Relaxed structures from a DFT study of atomic Cu adsorbed on Al-terminated θ-CuAl2(001) precovered with 8.2 Cl per nm²

They can include metastable forms and reference structures, such as a clean host or a free molecule. Learned potentials proposed many of the starting structures, and made any amorphous part.

A slab (Al64Cl12Cu25), relaxed in rev-vdW-DF2 with the first 48 atoms held:
101
Lattice="12.0884 0 0 0 12.0884 0 0 0 22.5" pbc="T T F"
Al 3.979 0.957 6
Al 10.023 0.957 6
Al 0.957 2.065 6
Al 7.001 2.065 6
Al 5.088 3.979 6
Al 11.132 3.979 6
Al 2.065 5.088 6
Al 8.11 5.088 6
Al 3.979 7.001 6
Al 10.023 7.001 6
Al 0.957 8.11 6
Al 7.001 8.11 6
Al 5.088 10.023 6
Al 11.132 10.023 6
Al 2.065 11.132 6
Al 8.11 11.132 6
Cu 0 0 7.218
Cu 6.044 0 7.218
Cu 3.022 3.022 7.218
Cu 9.066 3.022 7.218
Cu 0 6.044 7.218
Cu 6.044 6.044 7.218
Cu 3.022 9.066 7.218
Cu 9.066 9.066 7.218
Al 2.065 0.957 8.435
Al 8.11 0.957 8.435
Al 5.088 2.065 8.435
Al 11.132 2.065 8.435
Al 0.957 3.979 8.435
Al 7.001 3.979 8.435
Al 3.979 5.088 8.435
Al 10.023 5.088 8.435
Al 2.065 7.001 8.435
Al 8.11 7.001 8.435
Al 5.088 8.11 8.435
Al 11.132 8.11 8.435
Al 0.957 10.023 8.435
Al 7.001 10.023 8.435
Al 3.979 11.132 8.435
Al 10.023 11.132 8.435
Cu 0 0 9.653
Cu 6.044 0 9.653
Cu 3.022 3.022 9.653
Cu 9.066 3.022 9.653
Cu 0 6.044 9.653
Cu 6.044 6.044 9.653
Cu 3.022 9.066 9.653
Cu 9.066 9.066 9.653
Al 7.035 8.056 10.635
Al 5.115 9.994 10.731
Al 8.144 11.168 10.748
Al 4.009 0.928 10.78
Al 10.024 1.003 10.846
Al 0.929 2.106 10.755
Al 6.958 2.124 10.839
Al 8.077 5.16 10.848
Al 3.914 6.987 10.78
Al 0.924 8.138 10.818
Al 5.048 3.995 10.93
Al 11.111 4.01 10.876
Al 2.006 5.022 10.915
Al 10.001 7.031 10.878
Al 11.111 10.049 10.867
Al 2.077 11.182 10.869
Cu 6.158 0.009 12.131
Cu 0.012 0.131 12.102
Cu 8.967 3.142 12.116
Cu 0.005 6.086 12.128
Cu 8.951 9.131 12.145
Cu 2.99 2.904 12.154
Cu 5.927 6.149 12.226
Cu 2.943 9.149 12.194
Cu 6.429 8.727 12.803
Al 3.673 5.175 13.126
Al 8.296 1.018 13.153
Al 10.02 5.152 13.212
Al 0.763 10.072 13.163
Al 10.941 2.16 13.297
Al 10.956 8.047 13.31
Al 10.189 11.093 13.269
Al 4.59 1.447 13.398
Al 7.105 4.258 13.396
Al 1.735 7.321 13.435
Al 4.722 10.447 13.355
Al 1.43 1.571 13.553
Al 0.759 4.228 13.633
Al 8.134 7.038 13.595
Al 4.485 7.661 13.812
Al 7.572 10.603 13.805
Cl 5.841 2.711 14.817
Cl 4.01 11.829 15.003
Cl 11.521 10.699 15.138
Cl 9.601 1.624 15.156
Cl 2.542 4.609 15.161
Cl 11.125 4.702 15.257
Cl 9.687 7.859 15.264
Cl 7.444 5.411 15.363
Cl 1.087 7.716 15.488
Cl 1.34 1.42 15.71
Cl 7.504 10.803 15.94
Cl 4.606 7.745 15.951

A slab (Al64Cl12Cu25), relaxed in rev-vdW-DF2 with the first 48 atoms held:
101
Lattice="12.0884 0 0 0 12.0884 0 0 0 22.5" pbc="T T F"
Al 3.979 0.957 6
Al 10.023 0.957 6
Al 0.957 2.065 6
Al 7.001 2.065 6
Al 5.088 3.979 6
Al 11.132 3.979 6
Al 2.065 5.088 6
Al 8.11 5.088 6
Al 3.979 7.001 6
Al 10.023 7.001 6
Al 0.957 8.11 6
Al 7.001 8.11 6
Al 5.088 10.023 6
Al 11.132 10.023 6
Al 2.065 11.132 6
Al 8.11 11.132 6
Cu 0 0 7.218
Cu 6.044 0 7.218
Cu 3.022 3.022 7.218
Cu 9.066 3.022 7.218
Cu 0 6.044 7.218
Cu 6.044 6.044 7.218
Cu 3.022 9.066 7.218
Cu 9.066 9.066 7.218
Al 2.065 0.957 8.435
Al 8.11 0.957 8.435
Al 5.088 2.065 8.435
Al 11.132 2.065 8.435
Al 0.957 3.979 8.435
Al 7.001 3.979 8.435
Al 3.979 5.088 8.435
Al 10.023 5.088 8.435
Al 2.065 7.001 8.435
Al 8.11 7.001 8.435
Al 5.088 8.11 8.435
Al 11.132 8.11 8.435
Al 0.957 10.023 8.435
Al 7.001 10.023 8.435
Al 3.979 11.132 8.435
Al 10.023 11.132 8.435
Cu 0 0 9.653
Cu 6.044 0 9.653
Cu 3.022 3.022 9.653
Cu 9.066 3.022 9.653
Cu 0 6.044 9.653
Cu 6.044 6.044 9.653
Cu 3.022 9.066 9.653
Cu 9.066 9.066 9.653
Al 6.932 8.186 10.641
Al 11.145 3.936 10.712
Al 8.148 11.162 10.736
Al 4.02 0.959 10.815
Al 10.018 0.972 10.824
Al 0.957 2.093 10.784
Al 6.973 2.125 10.825
Al 8.109 5.092 10.841
Al 11.159 10.046 10.841
Al 2.105 11.219 10.787
Al 5.08 3.983 10.879
Al 2.048 5.079 10.916
Al 9.969 6.987 10.893
Al 4.034 7.08 10.925
Al 0.902 8.1 10.889
Al 4.971 10.16 10.881
Cu 6.188 0.05 12.087
Cu 12.077 0.107 12.072
Cu 9.012 2.999 12.051
Cu 12.014 5.98 12.129
Cu 9.103 9.111 12.068
Cu 2.985 2.935 12.22
Cu 6.077 6.026 12.242
Cu 2.89 9.13 12.15
Cu 5.668 8.634 12.707
Al 3.805 5.152 13.048
Al 8.278 0.91 13.141
Al 0.864 10.154 13.094
Al 10.123 11.058 13.194
Al 4.788 1.611 13.334
Al 10.997 2.043 13.339
Al 10.296 4.681 13.26
Al 1.943 7.062 13.264
Al 7.831 7.425 13.277
Al 0.933 4.034 13.445
Al 7.315 4.222 13.395
Al 10.932 7.853 13.412
Al 1.584 1.306 13.467
Al 7.361 10.373 13.49
Al 4.151 9.989 14.003
Al 4.874 7.148 14.468
Cl 5.972 2.906 14.851
Cl 11.416 10.437 15.019
Cl 4.306 12.02 15.014
Cl 8.895 4.573 15.13
Cl 0.602 7.575 15.098
Cl 9.303 7.636 15.109
Cl 9.703 1.361 15.175
Cl 1.697 4.466 15.458
Cl 1.328 1.02 15.589
Cl 7.454 10.561 15.656
Cl 3.761 8.804 15.895
Cl 5.972 6.284 16.107

A slab (Al64Cl12Cu25), relaxed in rev-vdW-DF2 with the first 48 atoms held:
101
Lattice="12.0884 0 0 0 12.0884 0 0 0 22.5" pbc="T T F"
Al 3.979 0.957 6
Al 10.023 0.957 6
Al 0.957 2.065 6
Al 7.001 2.065 6
Al 5.088 3.979 6
Al 11.132 3.979 6
Al 2.065 5.088 6
Al 8.11 5.088 6
Al 3.979 7.001 6
Al 10.023 7.001 6
Al 0.957 8.11 6
Al 7.001 8.11 6
Al 5.088 10.023 6
Al 11.132 10.023 6
Al 2.065 11.132 6
Al 8.11 11.132 6
Cu 0 0 7.218
Cu 6.044 0 7.218
Cu 3.022 3.022 7.218
Cu 9.066 3.022 7.218
Cu 0 6.044 7.218
Cu 6.044 6.044 7.218
Cu 3.022 9.066 7.218
Cu 9.066 9.066 7.218
Al 2.065 0.957 8.435
Al 8.11 0.957 8.435
Al 5.088 2.065 8.435
Al 11.132 2.065 8.435
Al 0.957 3.979 8.435
Al 7.001 3.979 8.435
Al 3.979 5.088 8.435
Al 10.023 5.088 8.435
Al 2.065 7.001 8.435
Al 8.11 7.001 8.435
Al 5.088 8.11 8.435
Al 11.132 8.11 8.435
Al 0.957 10.023 8.435
Al 7.001 10.023 8.435
Al 3.979 11.132 8.435
Al 10.023 11.132 8.435
Cu 0 0 9.653
Cu 6.044 0 9.653
Cu 3.022 3.022 9.653
Cu 9.066 3.022 9.653
Cu 0 6.044 9.653
Cu 6.044 6.044 9.653
Cu 3.022 9.066 9.653
Cu 9.066 9.066 9.653
Al 7.036 8.055 10.635
Al 5.115 9.994 10.729
Al 8.143 11.166 10.749
Al 4.007 0.926 10.778
Al 10.023 1.002 10.846
Al 0.93 2.105 10.757
Al 6.957 2.123 10.838
Al 8.077 5.159 10.849
Al 3.915 6.986 10.779
Al 0.924 8.137 10.818
Al 5.049 3.993 10.928
Al 11.111 4.008 10.874
Al 2.007 5.021 10.916
Al 10.001 7.032 10.877
Al 11.111 10.047 10.868
Al 2.076 11.181 10.871
Cu 6.154 0.008 12.13
Cu 0.011 0.129 12.103
Cu 8.966 3.14 12.115
Cu 0.004 6.085 12.127
Cu 8.951 9.128 12.146
Cu 2.991 2.902 12.152
Cu 5.93 6.147 12.225
Cu 2.941 9.148 12.194
Cu 6.428 8.725 12.801
Al 3.679 5.171 13.124
Al 8.292 1.017 13.151
Al 10.02 5.149 13.211
Al 0.761 10.071 13.165
Al 10.939 2.157 13.297
Al 10.954 8.044 13.313
Al 10.185 11.093 13.268
Al 4.581 1.438 13.399
Al 7.098 4.249 13.393
Al 1.735 7.317 13.433
Al 4.722 10.442 13.355
Al 1.432 1.569 13.551
Al 0.758 4.224 13.629
Al 8.133 7.033 13.591
Al 4.483 7.658 13.808
Al 7.568 10.602 13.803
Cl 5.834 2.698 14.819
Cl 4.005 11.818 15.006
Cl 11.514 10.698 15.139
Cl 9.599 1.621 15.154
Cl 2.538 4.609 15.157
Cl 11.123 4.697 15.255
Cl 9.681 7.854 15.265
Cl 7.444 5.398 15.358
Cl 1.077 7.717 15.483
Cl 1.342 1.419 15.707
Cl 4.603 7.734 15.948
Cl 7.5 10.8 15.939

A slab (Al64Cl12Cu25), relaxed in rev-vdW-DF2 with the first 48 atoms held:
101
Lattice="12.0884 0 0 0 12.0884 0 0 0 22.5" pbc="T T F"
Al 3.979 0.957 6
Al 10.023 0.957 6
Al 0.957 2.065 6
Al 7.001 2.065 6
Al 5.088 3.979 6
Al 11.132 3.979 6
Al 2.065 5.088 6
Al 8.11 5.088 6
Al 3.979 7.001 6
Al 10.023 7.001 6
Al 0.957 8.11 6
Al 7.001 8.11 6
Al 5.088 10.023 6
Al 11.132 10.023 6
Al 2.065 11.132 6
Al 8.11 11.132 6
Cu 0 0 7.218
Cu 6.044 0 7.218
Cu 3.022 3.022 7.218
Cu 9.066 3.022 7.218
Cu 0 6.044 7.218
Cu 6.044 6.044 7.218
Cu 3.022 9.066 7.218
Cu 9.066 9.066 7.218
Al 2.065 0.957 8.435
Al 8.11 0.957 8.435
Al 5.088 2.065 8.435
Al 11.132 2.065 8.435
Al 0.957 3.979 8.435
Al 7.001 3.979 8.435
Al 3.979 5.088 8.435
Al 10.023 5.088 8.435
Al 2.065 7.001 8.435
Al 8.11 7.001 8.435
Al 5.088 8.11 8.435
Al 11.132 8.11 8.435
Al 0.957 10.023 8.435
Al 7.001 10.023 8.435
Al 3.979 11.132 8.435
Al 10.023 11.132 8.435
Cu 0 0 9.653
Cu 6.044 0 9.653
Cu 3.022 3.022 9.653
Cu 9.066 3.022 9.653
Cu 0 6.044 9.653
Cu 6.044 6.044 9.653
Cu 3.022 9.066 9.653
Cu 9.066 9.066 9.653
Al 6.96 8.145 10.598
Al 8.129 5.14 10.707
Al 8.141 11.157 10.738
Al 4.022 0.95 10.803
Al 10.022 0.991 10.831
Al 0.955 2.097 10.773
Al 6.967 2.161 10.841
Al 0.883 8.136 10.819
Al 2.072 11.219 10.819
Al 5.04 4.029 10.949
Al 11.133 3.988 10.869
Al 3.944 7.054 10.855
Al 5.007 10.096 10.916
Al 11.094 10.058 10.854
Al 2.016 5.042 10.955
Al 9.994 7.041 10.951
Cu 6.216 0.056 12.11
Cu 12.081 0.115 12.1
Cu 9.036 3.076 12.074
Cu 12.041 6.049 12.138
Cu 8.949 9.107 12.138
Cu 2.86 9.203 12.125
Cu 3.018 2.954 12.178
Cu 5.978 6.144 12.167
Cu 6.232 8.719 12.775
Al 0.761 10.079 13.117
Al 8.307 0.976 13.151
Al 7.266 4.344 13.212
Al 3.709 5.234 13.188
Al 4.803 1.663 13.325
Al 10.968 2.111 13.308
Al 9.984 5.053 13.283
Al 1.896 7.244 13.3
Al 10.174 11.04 13.28
Al 8.121 7.045 13.361
Al 11.014 7.996 13.431
Al 1.474 1.533 13.525
Al 0.765 4.186 13.633
Al 7.512 10.543 13.724
Al 4.431 10.005 13.808
Al 5.167 7.204 14.391
Cl 6.063 2.989 14.79
Cl 4.277 12.023 14.916
Cl 9.592 1.555 15.151
Cl 2.425 4.533 15.231
Cl 9.542 7.692 15.229
Cl 11.439 10.605 15.161
Cl 11.059 4.617 15.295
Cl 0.879 7.628 15.275
Cl 1.391 1.213 15.658
Cl 4.062 8.787 15.751
Cl 7.521 10.679 15.875
Cl 6.365 6.308 15.972

A slab (Al64Cl12Cu25), relaxed in rev-vdW-DF2 with the first 48 atoms held:
101
Lattice="12.0884 0 0 0 12.0884 0 0 0 22.5" pbc="T T F"
Al 3.979 0.957 6
Al 10.023 0.957 6
Al 0.957 2.065 6
Al 7.001 2.065 6
Al 5.088 3.979 6
Al 11.132 3.979 6
Al 2.065 5.088 6
Al 8.11 5.088 6
Al 3.979 7.001 6
Al 10.023 7.001 6
Al 0.957 8.11 6
Al 7.001 8.11 6
Al 5.088 10.023 6
Al 11.132 10.023 6
Al 2.065 11.132 6
Al 8.11 11.132 6
Cu 0 0 7.218
Cu 6.044 0 7.218
Cu 3.022 3.022 7.218
Cu 9.066 3.022 7.218
Cu 0 6.044 7.218
Cu 6.044 6.044 7.218
Cu 3.022 9.066 7.218
Cu 9.066 9.066 7.218
Al 2.065 0.957 8.435
Al 8.11 0.957 8.435
Al 5.088 2.065 8.435
Al 11.132 2.065 8.435
Al 0.957 3.979 8.435
Al 7.001 3.979 8.435
Al 3.979 5.088 8.435
Al 10.023 5.088 8.435
Al 2.065 7.001 8.435
Al 8.11 7.001 8.435
Al 5.088 8.11 8.435
Al 11.132 8.11 8.435
Al 0.957 10.023 8.435
Al 7.001 10.023 8.435
Al 3.979 11.132 8.435
Al 10.023 11.132 8.435
Cu 0 0 9.653
Cu 6.044 0 9.653
Cu 3.022 3.022 9.653
Cu 9.066 3.022 9.653
Cu 0 6.044 9.653
Cu 6.044 6.044 9.653
Cu 3.022 9.066 9.653
Cu 9.066 9.066 9.653
Al 7.02 8.105 10.599
Al 2.112 11.18 10.684
Al 0.908 2.097 10.802
Al 6.951 2.087 10.778
Al 3.934 7 10.776
Al 9.991 7 10.814
Al 11.202 9.973 10.787
Al 3.979 0.971 10.876
Al 9.973 0.95 10.862
Al 5.054 3.995 10.868
Al 11.084 3.989 10.9
Al 2.01 5.09 10.878
Al 8.079 5.107 10.883
Al 0.968 8.099 10.892
Al 5.062 10.059 10.889
Al 8.004 11.037 11.011
Cu 12.064 0.075 12.053
Cu 2.907 3.015 12.096
Cu 8.964 2.987 12.127
Cu 11.972 6.101 12.143
Cu 5.928 6.154 12.112
Cu 3.034 9.023 12.188
Cu 9.068 9.004 12.206
Cu 6.004 0.034 12.288
Cu 6.351 8.805 12.72
Al 10.042 11.101 13.03
Al 1.225 10.414 13.137
Al 1.994 6.806 13.225
Al 3.779 11.311 13.234
Al 4.938 2.276 13.282
Al 0.897 4.001 13.281
Al 6.969 4.18 13.263
Al 3.989 4.965 13.288
Al 9.987 4.985 13.314
Al 1.802 1.151 13.441
Al 10.976 2.115 13.41
Al 7.982 6.936 13.362
Al 7.551 1.513 13.562
Al 10.739 7.776 13.593
Al 4.532 7.668 13.787
Al 6.477 10.51 14.356
Cl 10.202 0.338 14.89
Cl 0.334 9.324 14.85
Cl 1.364 5.373 15.146
Cl 4.349 3.646 15.199
Cl 10.404 3.741 15.231
Cl 7.324 5.437 15.192
Cl 4.556 11.103 15.466
Cl 1.471 1.452 15.577
Cl 10.15 7.26 15.636
Cl 7.285 1.708 15.705
Cl 4.335 7.518 15.919
Cl 7.922 10.247 15.897

A slab (Al64Cl12Cu24), relaxed in rev-vdW-DF2 with the first 48 atoms held:
100
Lattice="12.0884 0 0 0 12.0884 0 0 0 22.5" pbc="T T F"
Al 3.979 0.957 6
Al 10.023 0.957 6
Al 0.957 2.065 6
Al 7.001 2.065 6
Al 5.088 3.979 6
Al 11.132 3.979 6
Al 2.065 5.088 6
Al 8.11 5.088 6
Al 3.979 7.001 6
Al 10.023 7.001 6
Al 0.957 8.11 6
Al 7.001 8.11 6
Al 5.088 10.023 6
Al 11.132 10.023 6
Al 2.065 11.132 6
Al 8.11 11.132 6
Cu 0 0 7.218
Cu 6.044 0 7.218
Cu 3.022 3.022 7.218
Cu 9.066 3.022 7.218
Cu 0 6.044 7.218
Cu 6.044 6.044 7.218
Cu 3.022 9.066 7.218
Cu 9.066 9.066 7.218
Al 2.065 0.957 8.435
Al 8.11 0.957 8.435
Al 5.088 2.065 8.435
Al 11.132 2.065 8.435
Al 0.957 3.979 8.435
Al 7.001 3.979 8.435
Al 3.979 5.088 8.435
Al 10.023 5.088 8.435
Al 2.065 7.001 8.435
Al 8.11 7.001 8.435
Al 5.088 8.11 8.435
Al 11.132 8.11 8.435
Al 0.957 10.023 8.435
Al 7.001 10.023 8.435
Al 3.979 11.132 8.435
Al 10.023 11.132 8.435
Cu 0 0 9.653
Cu 6.044 0 9.653
Cu 3.022 3.022 9.653
Cu 9.066 3.022 9.653
Cu 0 6.044 9.653
Cu 6.044 6.044 9.653
Cu 3.022 9.066 9.653
Cu 9.066 9.066 9.653
Al 0.925 2.111 10.742
Al 5.106 9.998 10.709
Al 3.988 0.907 10.765
Al 5.133 3.888 10.778
Al 8.114 5.126 10.823
Al 0.949 8.155 10.785
Al 8.126 11.148 10.808
Al 10.016 0.99 10.862
Al 7.02 2.044 10.873
Al 11.118 4.02 10.879
Al 2.057 5.07 10.892
Al 3.99 7.032 10.935
Al 10.014 7.018 10.877
Al 6.98 8.11 10.869
Al 11.133 10.064 10.861
Al 2.074 11.149 10.884
Cu 0.026 0.14 12.111
Cu 2.984 2.89 12.118
Cu 8.985 3.12 12.123
Cu 0.038 6.137 12.123
Cu 9.031 9.129 12.077
Cu 6.122 12.083 12.114
Cu 6.078 6.029 12.194
Cu 2.985 9.079 12.193
Al 3.973 5.035 12.966
Al 8.254 0.941 13.197
Al 0.738 10.143 13.211
Al 10.916 2.129 13.316
Al 10.098 5.107 13.263
Al 8.239 7.071 13.289
Al 10.956 8.121 13.282
Al 4.542 10.604 13.273
Al 10.088 11.103 13.255
Al 4.599 1.504 13.369
Al 7.211 10.132 13.444
Al 1.432 1.594 13.55
Al 0.856 4.239 13.476
Al 1.531 7.575 13.541
Al 5.193 8.022 13.463
Al 7.279 4.307 13.551
Cl 5.798 2.697 14.828
Cl 2.769 4.981 14.887
Cl 3.903 11.902 14.991
Cl 11.395 10.758 15.149
Cl 9.561 1.656 15.181
Cl 11.34 4.694 15.224
Cl 9.709 7.76 15.189
Cl 7.601 10.665 15.526
Cl 7.807 4.989 15.564
Cl 5.032 7.538 15.555
Cl 1.358 1.653 15.716
Cl 1.395 7.875 15.676
